Relaxed structures from a DFT study of As substituting for Si at the Σ5 (310)[001] symmetric tilt grain boundary in fluorite NiSi2

They can include metastable forms and reference structures, such as a clean host or a free molecule. Learned potentials proposed many of the starting structures, and made any amorphous part.

A periodic cell (1 As, 56 Ni and 111 Si atoms), relaxed in r2SCAN with the first 26 atoms held:
168
Lattice="5.3861 8.5162 0 -5.3861 8.5162 0 0 0 24.5604" pbc="T T T"
Ni -2.555 5.174 0.981
Ni 2.831 5.174 0.981
Si -3.897 9 1.099
Si 1.489 9.001 1.099
Si -1.43 9.138 1.162
Si 3.956 9.138 1.162
Ni 0.074 2.162 1.95
Ni 0.074 10.678 1.95
Ni -0.148 6.167 22.592
Ni -0.148 14.683 22.592
Si -3.992 10.443 22.722
Si 1.394 10.443 22.722
Si -1.388 10.543 22.737
Si 3.998 10.544 22.737
Si -1.474 4.523 23.595
Si -1.474 13.039 23.595
Si 1.407 4.787 23.678
Ni -2.56 8.873 23.684
Ni 2.826 8.874 23.684
Si 1.407 13.303 23.678
Ni -4.142 7.049 24.383
Si -1.248 7.027 24.362
Ni 1.244 7.049 24.383
Si 4.138 7.027 24.362
Si 0.133 2.947 24.469
Si 0.133 11.463 24.469
Si -3.952 6.647 2.028
Si 1.434 6.647 2.028
Si -1.299 6.663 2.137
Si 4.087 6.663 2.138
Si -1.292 3.992 2.627
Si 1.468 3.998 2.634
Si -1.292 12.508 2.627
Si 1.468 12.514 2.634
Ni -2.607 8.313 3.018
Ni 2.779 8.314 3.019
Ni 0.084 5.719 3.647
Ni 0.085 14.235 3.647
Si -3.973 10.015 3.685
Si -1.247 10.02 3.712
Si 1.413 10.015 3.685
Si 4.14 10.02 3.713
Ni -2.613 11.725 4.495
Ni 2.774 11.724 4.496
Si -3.981 7.416 4.578
Si -1.243 7.434 4.62
Si 1.404 7.416 4.578
Si 4.145 7.434 4.62
Si -1.274 4.878 5.315
Si 1.433 4.874 5.314
Si -1.274 13.394 5.314
Si 1.433 13.39 5.313
Ni 0.1 0.619 5.426
Ni 0.097 9.136 5.425
Si -1.274 2.316 6.197
Si 1.457 2.317 6.202
Si -1.277 10.833 6.197
Si 1.456 10.833 6.201
Ni -2.626 6.558 6.257
Ni 2.761 6.558 6.255
Ni 0.082 4.018 6.986
Ni 0.08 12.535 6.984
Si -3.962 8.264 7.106
Si -1.265 8.266 7.099
Si 1.425 8.265 7.102
Si 4.123 8.264 7.099
Si -1.265 5.681 7.901
Si 1.403 5.69 7.904
Ni -2.583 9.949 7.915
Ni 2.805 9.946 7.91
Si -1.265 14.198 7.901
Si 1.399 14.207 7.905
Si -1.253 3.161 8.7
Si 1.443 3.152 8.678
Si -1.247 11.673 8.703
Si 1.447 11.667 8.671
Ni 0.044 7.39 8.758
Ni 0.042 15.906 8.765
Ni -2.615 4.814 9.543
Ni 2.778 4.811 9.544
Si -3.967 9.09 9.588
Si 1.426 9.082 9.585
Si -1.301 9.122 9.79
Si 4.079 9.12 9.791
Ni 0.141 2.351 10.296
Ni 0.158 10.861 10.292
Si -3.998 6.491 10.448
Si 1.388 6.489 10.442
Si -1.396 6.59 10.419
Si 3.999 6.581 10.434
Si 1.472 3.994 11.29
Si 1.475 12.505 11.296
Si -1.41 3.73 11.388
Ni -2.821 8.163 11.387
Ni 2.572 8.151 11.394
Si -1.39 12.244 11.371
Si -4.135 10.004 12.059
Ni -1.203 9.964 12.088
Si 1.26 10 12.067
Ni 4.15 9.98 12.093
Si -0.144 5.584 12.169
Si -0.116 14.084 12.18
Ni -2.801 11.766 13.162
Ni 2.548 11.839 13.239
Si -3.941 7.892 13.438
Si 1.441 7.9 13.438
Si -1.486 8.037 13.363
Si 3.912 8.025 13.374
Ni -0.104 6.404 14.205
Ni -0.047 14.867 14.221
Si -1.415 10.376 14.304
Si 3.966 10.389 14.3
Si -4.092 10.299 14.402
Si 1.305 10.355 14.413
As 1.33 4.527 14.85
Si -1.515 4.524 14.902
Si -1.381 13.02 14.923
Si 1.306 13.031 14.912
Ni -2.754 8.711 15.307
Ni 2.631 8.725 15.296
Ni -0.083 2.757 15.945
Ni -0.058 11.293 15.942
Si -4.127 7.012 15.998
Si -1.402 7.011 15.981
Si 3.996 7.02 15.964
Si 1.243 7.057 16.012
Ni -2.775 5.301 16.791
Ni 2.637 5.319 16.802
Si -4.121 9.597 16.91
Si -1.396 9.613 16.872
Si 1.262 9.59 16.909
Si 3.99 9.609 16.87
Si -1.423 3.635 17.601
Si 1.287 3.622 17.642
Si -1.419 12.15 17.606
Si 1.284 12.146 17.616
Ni -0.096 7.9 17.731
Ni -0.084 16.411 17.717
Si -1.454 6.195 18.494
Si 1.281 6.197 18.489
Si -1.444 14.716 18.495
Si 1.282 14.712 18.491
Ni -2.745 10.464 18.56
Ni 2.635 10.465 18.552
Ni -0.082 4.498 19.282
Ni -0.075 13.01 19.28
Si -4.114 8.762 19.393
Si -1.416 8.764 19.407
Si 1.27 8.763 19.397
Si 3.973 8.762 19.396
Si -1.398 2.824 20.2
Si 1.271 2.834 20.195
Ni -2.8 7.077 20.21
Ni 2.589 7.077 20.206
Si -1.393 11.339 20.203
Si 1.273 11.347 20.196
Si -1.44 5.36 20.972
Si 1.25 5.355 20.997
Si -1.438 13.876 20.969
Si 1.25 13.869 20.998
Ni -0.036 1.127 21.055
Ni -0.034 9.642 21.061
Ni -2.773 12.219 21.839
Ni 2.613 12.218 21.84
Si -1.415 7.943 21.879
Si 3.971 7.944 21.878
Si -4.076 7.907 22.084
Si 1.312 7.906 22.085

A periodic cell (1 As, 56 Ni and 111 Si atoms), relaxed in r2SCAN with the first 26 atoms held:
168
Lattice="5.3861 8.5162 0 -5.3861 8.5162 0 0 0 24.5604" pbc="T T T"
Ni -2.555 5.174 0.981
Ni 2.831 5.174 0.981
Si -3.897 9 1.099
Si 1.489 9.001 1.099
Si -1.43 9.138 1.162
Si 3.956 9.138 1.162
Ni 0.074 2.162 1.95
Ni 0.074 10.678 1.95
Ni -0.148 6.167 22.592
Ni -0.148 14.683 22.592
Si -3.992 10.443 22.722
Si 1.394 10.443 22.722
Si -1.388 10.543 22.737
Si 3.998 10.544 22.737
Si -1.474 4.523 23.595
Si -1.474 13.039 23.595
Si 1.407 4.787 23.678
Ni -2.56 8.873 23.684
Ni 2.826 8.874 23.684
Si 1.407 13.303 23.678
Ni -4.142 7.049 24.383
Si -1.248 7.027 24.362
Ni 1.244 7.049 24.383
Si 4.138 7.027 24.362
Si 0.133 2.947 24.469
Si 0.133 11.463 24.469
Si -3.949 6.645 2.03
Si 1.435 6.645 2.028
Si -1.294 6.659 2.137
Si 4.093 6.657 2.138
Si -1.291 3.987 2.631
Si 1.473 3.997 2.634
Si -1.287 12.505 2.625
Si 1.469 12.508 2.635
Ni -2.601 8.308 3.021
Ni 2.784 8.306 3.018
Ni 0.088 5.714 3.648
Ni 0.089 14.228 3.649
Si -3.969 10.009 3.679
Si -1.237 10.013 3.717
Si 1.414 10.007 3.684
Si 4.142 10.014 3.716
Ni -2.597 11.722 4.487
Ni 2.771 11.713 4.493
Si -3.978 7.41 4.583
Si -1.239 7.426 4.624
Si 1.412 7.407 4.58
Si 4.151 7.427 4.622
Si -1.283 4.871 5.306
Si 1.438 4.866 5.316
Si -1.262 13.383 5.321
Si 1.439 13.381 5.316
Ni 0.1 0.61 5.431
Ni 0.109 9.124 5.431
Si -1.281 2.305 6.207
Si -3.918 10.816 6.159
Si -1.27 10.824 6.209
Si 1.469 10.82 6.214
Ni -2.626 6.551 6.257
Ni 2.774 6.553 6.253
Ni 0.049 4.029 6.96
Ni 0.099 12.523 6.989
Si -1.249 8.239 7.1
Si -3.958 8.258 7.119
Si 1.427 8.256 7.117
Si 4.131 8.254 7.109
Si -1.274 5.675 7.916
Si 1.409 5.726 7.902
Ni -2.532 9.895 7.931
Ni 2.805 9.923 7.939
Si -1.261 14.178 7.907
Si 1.413 14.193 7.914
Si -1.278 3.136 8.748
As 1.442 3.131 8.687
Si -1.16 11.647 8.746
Si 1.447 11.651 8.702
Ni 0.042 7.381 8.782
Ni 0.042 15.881 8.774
Ni -2.617 4.804 9.573
Ni 2.812 4.818 9.586
Si -3.956 9.002 9.643
Si 1.428 9.052 9.62
Si -1.285 9.119 9.83
Si 4.09 9.112 9.822
Ni 0.175 2.305 10.404
Si -1.369 6.557 10.443
Si 4.021 6.566 10.447
Ni 0.21 10.834 10.383
Si -4 6.468 10.467
Si 1.386 6.465 10.464
Si -1.4 3.741 11.405
Si 1.492 4.029 11.411
Ni -2.784 8.081 11.437
Ni 2.591 8.09 11.418
Si -1.394 12.249 11.399
Si 1.486 12.524 11.356
Si -3.867 10.066 12.047
Ni -1.404 10.037 12.065
Ni 3.958 10.037 12.071
Si 1.492 10.055 12.057
Si -0.133 5.573 12.226
Si -0.12 14.084 12.217
Ni -2.79 11.897 13.343
Ni 2.582 11.9 13.324
Si 1.425 7.915 13.447
Si -1.478 8.052 13.409
Si 3.906 8.05 13.401
Si -3.967 7.919 13.451
Ni -0.066 6.371 14.256
Si -1.409 10.373 14.319
Si 3.971 10.379 14.315
Ni -0.067 14.88 14.251
Si -4.119 10.361 14.398
Si 1.273 10.366 14.404
Si -1.452 4.533 14.945
Si 1.299 4.54 14.942
Si 1.298 13.054 14.938
Si -1.448 13.049 14.954
Ni -2.781 8.732 15.311
Ni 2.608 8.732 15.309
Ni -0.077 2.809 15.943
Ni -0.075 11.322 15.948
Si -4.132 7.022 16.006
Si -1.416 7.028 15.981
Si 1.256 7.025 16.01
Si 3.971 7.027 15.978
Ni -2.77 5.32 16.799
Ni 2.617 5.322 16.802
Si -4.14 9.612 16.91
Si -1.404 9.627 16.872
Si 1.247 9.609 16.912
Si 3.983 9.628 16.869
Si -1.43 3.649 17.608
Si 1.28 3.646 17.61
Si -1.43 12.166 17.61
Si 1.282 12.161 17.612
Ni -0.098 7.906 17.719
Ni -0.097 16.421 17.716
Si -1.452 6.207 18.5
Si 1.276 6.21 18.496
Si -1.452 14.724 18.501
Si 1.277 14.725 18.494
Ni -2.757 10.481 18.553
Ni 2.631 10.48 18.553
Ni -0.078 4.503 19.278
Ni -0.078 13.019 19.279
Si -4.119 8.772 19.39
Si -1.423 8.774 19.4
Si 1.268 8.772 19.391
Si 3.964 8.773 19.399
Si -1.397 2.83 20.2
Si 1.268 2.84 20.197
Ni -2.803 7.088 20.21
Ni 2.583 7.088 20.211
Si -1.398 11.347 20.2
Si 1.269 11.356 20.197
Si -1.442 5.367 20.97
Si 1.251 5.358 20.997
Si -1.442 13.883 20.97
Si 1.251 13.874 20.997
Ni -0.039 1.13 21.055
Ni -0.039 9.647 21.056
Ni -2.773 12.221 21.84
Ni 2.614 12.221 21.84
Si -1.415 7.946 21.879
Si 3.971 7.947 21.879
Si -4.077 7.91 22.087
Si 1.309 7.91 22.087

A periodic cell (56 Ni and 112 Si atoms), relaxed in r2SCAN with the first 26 atoms held:
168
Lattice="5.3861 8.5162 0 -5.3861 8.5162 0 0 0 24.5604" pbc="T T T"
Ni -2.555 5.174 0.981
Ni 2.831 5.174 0.981
Si -3.897 9 1.099
Si 1.489 9.001 1.099
Si -1.43 9.138 1.162
Si 3.956 9.138 1.162
Ni 0.074 2.162 1.95
Ni 0.074 10.678 1.95
Ni -0.148 6.167 22.592
Ni -0.148 14.683 22.592
Si -3.992 10.443 22.722
Si 1.394 10.443 22.722
Si -1.388 10.543 22.737
Si 3.998 10.544 22.737
Si -1.474 4.523 23.595
Si -1.474 13.039 23.595
Si 1.407 4.787 23.678
Ni -2.56 8.873 23.684
Ni 2.826 8.874 23.684
Si 1.407 13.303 23.678
Ni -4.142 7.049 24.383
Si -1.248 7.027 24.362
Ni 1.244 7.049 24.383
Si 4.138 7.027 24.362
Si 0.133 2.947 24.469
Si 0.133 11.463 24.469
Si -3.95 6.647 2.03
Si 1.435 6.647 2.03
Si -1.297 6.662 2.139
Si 4.089 6.662 2.139
Si -1.29 3.992 2.631
Si 1.47 3.997 2.638
Si -1.29 12.508 2.631
Si 1.469 12.513 2.638
Ni -2.605 8.313 3.022
Ni 2.781 8.313 3.022
Ni 0.087 5.719 3.651
Si -3.971 10.016 3.688
Si -1.243 10.019 3.717
Si 1.415 10.016 3.689
Si 4.143 10.019 3.717
Ni 0.087 14.235 3.651
Ni -2.609 11.724 4.502
Ni 2.777 11.724 4.501
Si -3.978 7.415 4.584
Si -1.24 7.434 4.626
Si 1.408 7.415 4.584
Si 4.146 7.434 4.626
Si -1.27 4.877 5.322
Si 1.437 4.875 5.321
Si -1.27 13.393 5.322
Si 1.437 13.391 5.321
Ni 0.103 0.619 5.433
Ni 0.103 9.135 5.433
Si -1.272 2.316 6.205
Si 1.462 2.316 6.21
Si -1.271 10.832 6.205
Si 1.462 10.833 6.211
Ni -2.622 6.559 6.265
Ni 2.765 6.559 6.265
Ni 0.086 4.017 6.993
Ni 0.086 12.534 6.994
Si -3.957 8.265 7.115
Si -1.259 8.265 7.108
Si 1.429 8.265 7.115
Si 4.127 8.265 7.108
Si -1.26 5.681 7.911
Si 1.406 5.689 7.915
Ni -2.576 9.949 7.925
Ni 2.81 9.948 7.925
Si -1.26 14.197 7.912
Si 1.406 14.206 7.916
Si -1.241 3.16 8.714
Si 1.45 3.152 8.686
Si -1.241 11.676 8.715
Si 1.45 11.669 8.687
Ni 0.048 7.388 8.773
Ni 0.048 15.904 8.774
Ni -2.605 4.814 9.556
Ni 2.78 4.813 9.557
Si -3.96 9.086 9.597
Si 1.426 9.086 9.598
Si -1.299 9.124 9.803
Si 4.086 9.123 9.803
Ni 0.158 2.348 10.312
Ni 0.159 10.864 10.312
Si -1.385 6.588 10.442
Si 4.001 6.587 10.442
Si -3.99 6.49 10.457
Si 1.395 6.489 10.457
Si 1.484 3.991 11.315
Si 1.486 12.509 11.314
Si -1.395 3.731 11.397
Ni -2.815 8.159 11.404
Ni 2.571 8.157 11.405
Si -1.397 12.247 11.398
Si -4.128 10.005 12.082
Ni -1.234 9.987 12.102
Si 1.264 10.008 12.082
Ni 4.149 9.986 12.101
Si -0.118 5.57 12.189
Si -0.118 14.085 12.189
Ni -2.82 11.858 13.262
Ni 2.569 11.858 13.261
Si -3.943 7.891 13.442
Si 1.44 7.894 13.443
Si -1.476 8.034 13.379
Si 3.908 8.031 13.38
Ni -0.063 6.353 14.231
Ni -0.063 14.868 14.231
Si -1.424 10.386 14.31
Si 3.963 10.385 14.31
Si -4.08 10.37 14.42
Si 1.308 10.371 14.42
Si -1.459 4.519 14.918
Si 1.302 4.524 14.912
Si -1.46 13.035 14.918
Si 1.302 13.04 14.911
Ni -2.77 8.721 15.301
Ni 2.616 8.721 15.302
Ni -0.076 2.796 15.933
Ni -0.076 11.312 15.933
Si -4.132 7.014 15.997
Si -1.404 7.017 15.969
Si 1.255 7.014 15.997
Si 3.982 7.016 15.969
Ni -2.767 5.309 16.782
Ni 2.619 5.309 16.782
Si -4.135 9.598 16.906
Si -1.399 9.617 16.865
Si 1.251 9.599 16.907
Si 3.988 9.617 16.866
Si -1.426 3.642 17.601
Si 1.28 3.639 17.603
Si -1.426 12.158 17.601
Si 1.279 12.155 17.603
Ni -0.093 7.896 17.713
Ni -0.093 16.412 17.713
Si -1.452 6.199 18.49
Si 1.282 6.2 18.486
Ni -2.755 10.474 18.546
Ni 2.631 10.474 18.546
Si -1.452 14.715 18.49
Si 1.282 14.716 18.486
Ni -0.076 4.499 19.274
Ni -0.076 13.015 19.274
Si -4.118 8.767 19.388
Si -1.419 8.767 19.395
Si 1.268 8.767 19.388
Si 3.967 8.767 19.394
Si -1.398 2.827 20.195
Si 1.271 2.836 20.192
Ni -2.801 7.082 20.205
Ni 2.585 7.082 20.205
Si -1.398 11.343 20.195
Si 1.271 11.352 20.192
Si -1.439 5.363 20.967
Si 1.25 5.355 20.994
Si -1.439 13.879 20.967
Si 1.25 13.872 20.994
Ni -0.038 1.129 21.053
Ni -0.038 9.645 21.053
Ni -2.772 12.219 21.838
Ni 2.614 12.22 21.838
Si -1.416 7.945 21.877
Si 3.97 7.945 21.877
Si -4.076 7.908 22.084
Si 1.31 7.908 22.084

A slab (1 As, 56 Ni and 111 Si atoms), relaxed in r2SCAN with the first 26 atoms held:
168
Lattice="5.3861 8.5162 0 -5.3861 8.5162 0 0 0 37.64" pbc="T T F"
Ni -0.23 6.217 18.13
Ni -0.23 14.733 18.13
Si -4.056 10.479 18.212
Si 1.33 10.479 18.212
Si -1.439 10.577 18.234
Si 3.947 10.577 18.234
Si -1.525 4.531 19.101
Si -1.525 13.046 19.101
Si 1.354 4.805 19.171
Ni -2.628 8.946 19.198
Ni 2.758 8.946 19.198
Si 1.354 13.321 19.171
Ni -4.043 7.02 19.839
Si -1.496 6.996 19.829
Ni 1.343 7.019 19.839
Si 3.89 6.996 19.829
Si 0.082 2.97 19.974
Si 0.082 11.487 19.974
Ni -2.606 5.163 21.07
Ni 2.78 5.162 21.07
Si -3.947 8.991 21.174
Si 1.439 8.991 21.174
Si -1.452 9.127 21.224
Si 3.934 9.127 21.224
Ni 0.034 2.175 22.011
Ni 0.034 10.691 22.011
Si 2.516 12.588 6.571
Si 2.503 4.387 6.733
As -3.092 10.512 7.166
Si 0.686 11.422 7.467
Si -0.91 3.165 7.604
Si -0.934 13.17 8.033
Ni 0.095 1.12 8.132
Si 0.698 4.869 8.138
Ni -0.256 9.49 8.198
Si 1.453 13.993 8.162
Si 1.32 7.904 8.819
Si 3.866 7.969 8.8
Si -4.031 7.873 8.883
Si -1.575 7.84 8.988
Ni -2.815 12.032 9.043
Ni 2.537 12.119 9.025
Si 1.16 10.404 9.737
Si 3.973 10.425 9.721
Ni -0.155 14.702 9.705
Ni -0.081 6.237 9.791
Si -1.506 10.345 9.843
Si -4.147 10.414 9.884
Si -1.468 4.527 10.578
Si 1.2 4.476 10.601
Si -1.451 12.982 10.588
Si 1.205 12.999 10.635
Ni 2.581 8.823 10.679
Ni -2.869 8.705 10.801
Si 1.228 7.097 11.419
Si 3.911 7.076 11.367
Ni -0.137 2.789 11.534
Si -4.232 7.017 11.457
Si -1.45 7.029 11.458
Ni -0.13 11.281 11.524
Ni -2.838 5.37 12.34
Ni 2.575 5.38 12.285
Si 1.235 9.62 12.346
Si 3.898 9.636 12.342
Si -4.202 9.605 12.393
Si -1.483 9.607 12.364
Si -1.495 3.668 13.146
Si 1.233 3.678 13.146
Si -1.485 12.185 13.148
Ni -0.12 7.921 13.173
Si 1.223 12.17 13.162
Ni -0.186 16.412 13.163
Si 1.23 6.242 13.994
Si 3.87 6.232 14.015
Si -1.501 6.251 14.011
Ni -2.821 10.504 14.046
Si 1.206 14.764 14.016
Ni 2.572 10.493 14.056
Ni -0.129 4.543 14.797
Ni -0.138 13.048 14.811
Si -4.197 8.793 14.854
Si -1.461 8.802 14.878
Si 1.209 8.798 14.873
Si 3.906 8.788 14.88
Si -1.451 2.858 15.695
Si 1.206 2.864 15.703
Ni -2.86 7.141 15.718
Ni 2.52 7.124 15.727
Si -1.459 11.368 15.707
Si 1.21 11.376 15.704
Ni -0.098 1.147 16.542
Si -1.499 5.412 16.48
Si 1.18 5.404 16.521
Si -1.502 13.921 16.487
Si 1.183 13.926 16.519
Ni -0.096 9.666 16.552
Ni -2.834 12.254 17.337
Ni 2.559 12.258 17.33
Si -1.477 7.994 17.39
Si 3.91 7.992 17.389
Si -4.135 7.94 17.601
Si 1.249 7.936 17.598
Si -4.003 6.657 22.083
Si 1.383 6.657 22.083
Si -1.302 6.674 22.177
Si 4.084 6.673 22.176
Si -1.336 3.991 22.71
Si 1.429 3.996 22.71
Si -1.335 12.507 22.71
Si 1.429 12.513 22.71
Ni -2.645 8.306 23.074
Ni 2.741 8.306 23.074
Ni 0.05 5.702 23.704
Si -4.003 10.02 23.746
Si 1.383 10.02 23.745
Ni 0.05 14.218 23.705
Si -1.295 10.024 23.768
Si 4.091 10.024 23.768
Si -4.013 7.399 24.641
Si 1.373 7.399 24.64
Ni -2.651 11.719 24.561
Ni 2.735 11.719 24.561
Si -1.278 7.412 24.668
Si 4.108 7.412 24.668
Ni 0.055 0.622 25.443
Si 1.382 4.849 25.398
Si -1.29 4.851 25.393
Ni 0.055 9.138 25.442
Si -1.289 13.367 25.393
Si 1.382 13.365 25.398
Si -1.313 2.313 26.28
Si 1.408 2.313 26.28
Ni -2.649 6.515 26.29
Ni 2.737 6.515 26.29
Si -1.313 10.829 26.28
Si 1.408 10.829 26.28
Ni 0.044 3.987 27.087
Si -3.962 8.263 27.103
Si -1.328 8.264 27.103
Si 1.424 8.264 27.103
Si 4.057 8.264 27.104
Ni 0.045 12.503 27.087
Ni -2.642 9.939 27.924
Ni 2.744 9.94 27.924
Si -1.293 5.668 27.983
Si 1.383 5.667 27.982
Si -1.293 14.184 27.983
Si 1.383 14.183 27.983
Ni 0.045 7.408 28.638
Ni 0.045 15.924 28.638
Si -1.333 3.154 28.884
Si 1.426 3.151 28.878
Si -1.333 11.67 28.884
Si 1.426 11.667 28.878
Ni -2.649 4.888 29.619
Ni 2.737 4.888 29.619
Si -3.996 9.031 29.714
Si -1.295 9.032 29.721
Si 1.39 9.031 29.714
Si 4.091 9.033 29.72
Ni 0.049 2.179 30.316
Ni 0.049 10.696 30.316
Si -1.156 6.486 30.468
Si 1.248 6.484 30.469
Si -1.157 15.002 30.468
Si 1.246 15 30.469
Ni -2.648 7.994 31.139
Ni 2.738 7.996 31.14

A slab (56 Ni and 112 Si atoms), relaxed in r2SCAN with the first 26 atoms held:
168
Lattice="5.3861 8.5162 0 -5.3861 8.5162 0 0 0 37.64" pbc="T T F"
Ni -0.23 6.217 18.13
Ni -0.23 14.733 18.13
Si -4.056 10.479 18.212
Si 1.33 10.479 18.212
Si -1.439 10.577 18.234
Si 3.947 10.577 18.234
Si -1.525 4.531 19.101
Si -1.525 13.046 19.101
Si 1.354 4.805 19.171
Ni -2.628 8.946 19.198
Ni 2.758 8.946 19.198
Si 1.354 13.321 19.171
Ni -4.043 7.02 19.839
Si -1.496 6.996 19.829
Ni 1.343 7.019 19.839
Si 3.89 6.996 19.829
Si 0.082 2.97 19.974
Si 0.082 11.487 19.974
Ni -2.606 5.163 21.07
Ni 2.78 5.162 21.07
Si -3.947 8.991 21.174
Si 1.439 8.991 21.174
Si -1.452 9.127 21.224
Si 3.934 9.127 21.224
Ni 0.034 2.175 22.011
Ni 0.034 10.691 22.011
Si 2.486 12.628 6.543
Si 2.512 4.511 6.634
Si 1.405 2.486 7.284
Si 0.707 11.387 7.475
Si -0.962 3.218 7.627
Si -0.935 13.116 8.028
Si 0.727 4.953 8.081
Ni -0.066 1.059 8.187
Si 1.441 14.008 8.164
Ni -0.102 9.434 8.271
Si -4.039 7.886 8.829
Si -1.581 7.866 8.941
Si 1.395 7.876 8.905
Si 3.825 7.914 8.862
Ni -2.836 12.079 9.007
Ni 2.543 12.143 9.028
Ni -0.168 14.688 9.702
Ni -0.076 6.238 9.789
Si -1.514 10.344 9.755
Si -4.154 10.425 9.844
Si 1.225 10.402 9.777
Si 3.924 10.424 9.773
Si -1.467 4.541 10.593
Si 1.21 4.496 10.606
Si -1.468 12.983 10.588
Si 1.194 13.011 10.631
Ni -2.894 8.715 10.757
Ni 2.592 8.812 10.765
Si -4.239 7.025 11.447
Si -1.468 7.045 11.427
Si 1.223 7.085 11.441
Si 3.925 7.065 11.4
Ni -0.125 2.803 11.518
Ni -0.143 11.281 11.496
Ni -2.847 5.377 12.338
Ni 2.58 5.382 12.306
Si -1.497 9.607 12.326
Si -4.197 9.608 12.377
Si 1.213 9.626 12.366
Si 3.918 9.647 12.374
Si -1.495 3.676 13.14
Si 1.236 3.68 13.146
Si -1.485 12.179 13.144
Ni -0.148 7.915 13.164
Si 1.213 12.171 13.154
Ni -0.169 16.417 13.181
Si -1.512 6.248 14.016
Si 1.219 6.248 13.999
Si 3.875 6.239 14.023
Ni -2.819 10.499 14.037
Si 1.211 14.765 14.022
Ni 2.565 10.506 14.06
Ni -0.132 4.541 14.796
Ni -0.139 13.047 14.809
Si -4.187 8.793 14.861
Si -1.469 8.799 14.874
Si 1.198 8.799 14.863
Si 3.904 8.794 14.883
Si -1.455 2.861 15.7
Si 1.207 2.863 15.697
Ni -2.861 7.139 15.731
Ni 2.514 7.131 15.727
Si -1.461 11.366 15.7
Si 1.207 11.379 15.711
Ni -0.098 1.149 16.541
Si -1.499 5.411 16.482
Si 1.178 5.405 16.519
Ni -0.098 9.665 16.548
Si -1.504 13.924 16.485
Si 1.183 13.923 16.52
Ni -2.834 12.254 17.332
Ni 2.557 12.26 17.336
Si -1.475 7.994 17.392
Si 3.909 7.993 17.389
Si -4.136 7.941 17.602
Si 1.247 7.938 17.601
Si -4.003 6.656 22.082
Si 1.383 6.656 22.082
Si -1.302 6.674 22.176
Si 4.084 6.674 22.176
Si -1.336 3.991 22.71
Si 1.429 3.996 22.71
Si -1.336 12.507 22.71
Si 1.429 12.513 22.71
Ni -2.645 8.306 23.074
Ni 2.741 8.306 23.074
Ni 0.05 5.702 23.704
Si -4.003 10.02 23.745
Si 1.383 10.02 23.745
Ni 0.05 14.218 23.704
Si -1.296 10.024 23.768
Si 4.09 10.024 23.768
Si -4.013 7.399 24.64
Si 1.372 7.399 24.64
Ni -2.651 11.718 24.561
Ni 2.735 11.718 24.56
Si -1.279 7.412 24.668
Si 4.108 7.412 24.668
Ni 0.054 0.622 25.442
Si 1.382 4.848 25.398
Si -1.29 4.85 25.392
Ni 0.054 9.138 25.442
Si -1.29 13.367 25.393
Si 1.382 13.364 25.398
Si -1.314 2.312 26.279
Si 1.408 2.313 26.28
Ni -2.649 6.514 26.29
Ni 2.737 6.515 26.289
Si -1.314 10.828 26.28
Si 1.407 10.829 26.28
Ni 0.044 3.987 27.087
Si -3.963 8.263 27.103
Si -1.329 8.263 27.103
Si 1.423 8.263 27.103
Si 4.057 8.264 27.103
Ni 0.044 12.503 27.087
Ni -2.643 9.939 27.924
Ni 2.743 9.939 27.924
Si -1.293 5.667 27.983
Si 1.383 5.667 27.982
Si -1.294 14.183 27.983
Si 1.383 14.183 27.982
Ni 0.044 7.408 28.638
Ni 0.044 15.924 28.638
Si -1.334 3.153 28.884
Si 1.425 3.151 28.878
Si -1.334 11.669 28.884
Si 1.425 11.667 28.878
Ni -2.65 4.888 29.619
Ni 2.737 4.888 29.619
Si -3.997 9.03 29.714
Si -1.296 9.032 29.721
Si 1.389 9.031 29.714
Si 4.09 9.032 29.721
Ni 0.048 2.179 30.316
Ni 0.048 10.695 30.316
Si -1.157 6.485 30.468
Si 1.247 6.484 30.469
Si -1.157 15.001 30.468
Si 1.246 14.999 30.469
Ni -2.649 7.994 31.14
Ni 2.737 7.995 31.14
